Relaxed surfaces of Pd16S7 (I-43m)

Miller indices refer to the conventional cell with roughly a = 9.0 Å. A slab's termination, or an adsorbate's site, needn't be the most stable one. Unless it was free, the lattice is the bulk crystal's, which may come from another functional.

A (111) slab (48 Pd and 21 S atoms), relaxed in RPBE with the first 40 atoms held:
69
Lattice="12.9114 0 0 6.4557 11.1816 0 0 0 22.9352" pbc="T T F"
S 12.911 7.454 6.022
Pd 0 0 6.977
Pd 11.319 6.535 7.435
Pd 14.503 6.535 7.435
Pd 12.911 9.293 7.435
S 2.008 1.16 7.848
S 10.903 1.16 7.848
S 6.456 8.863 7.848
Pd 4.224 0.606 8.274
Pd 8.687 0.606 8.274
Pd 2.637 3.355 8.274
Pd 10.274 3.355 8.274
Pd 12.911 4.402 8.334
Pd 4.869 7.22 8.274
Pd 8.043 7.22 8.274
Pd 10.268 8.981 8.334
Pd 15.555 8.981 8.334
S 6.456 3.727 8.526
S 6.456 0 8.672
S 3.228 5.591 8.672
S 9.684 5.591 8.672
Pd 12.911 1.705 9.274
Pd 7.932 10.329 9.274
Pd 17.891 10.329 9.274
Pd 12.911 7.454 9.499
Pd 4.855 2.803 9.97
Pd 8.056 2.803 9.97
Pd 6.456 5.575 9.97
S 12.911 5.107 10.477
S 10.879 8.628 10.477
S 14.944 8.628 10.477
Pd 6.456 0.634 10.889
Pd 11.311 3.438 10.867
Pd 14.512 3.438 10.867
Pd 3.777 5.274 10.889
Pd 9.134 5.274 10.889
Pd 8.633 8.077 10.867
Pd 17.19 8.077 10.867
Pd 10.233 10.849 10.867
Pd 15.59 10.849 10.867
S 3.214 1.855 11.198
S 9.698 1.855 11.198
S 6.456 7.471 11.198
S 0 0 11.287
Pd 11.413 6.59 11.809
Pd 14.409 6.59 11.809
Pd 12.911 9.184 11.809
Pd 6.456 3.727 11.9
Pd 12.911 1.926 12.656
Pd 8.124 10.219 12.656
Pd 17.699 10.219 12.656
S 6.456 1.223 13.174
S 4.287 4.979 13.174
S 8.625 4.979 13.174
Pd 2.672 1.543 13.32
Pd 10.239 1.543 13.32
Pd 6.456 8.096 13.32
Pd 10.805 4.341 13.562
Pd 15.017 4.341 13.562
Pd 9.163 7.187 13.562
Pd 16.66 7.187 13.562
Pd 11.268 10.835 13.562
Pd 14.554 10.835 13.562
Pd 4.949 2.857 13.978
Pd 7.963 2.857 13.978
Pd 6.456 5.467 13.978
S 12.911 3.705 14.119
S 9.664 9.329 14.119
S 16.159 9.329 14.119
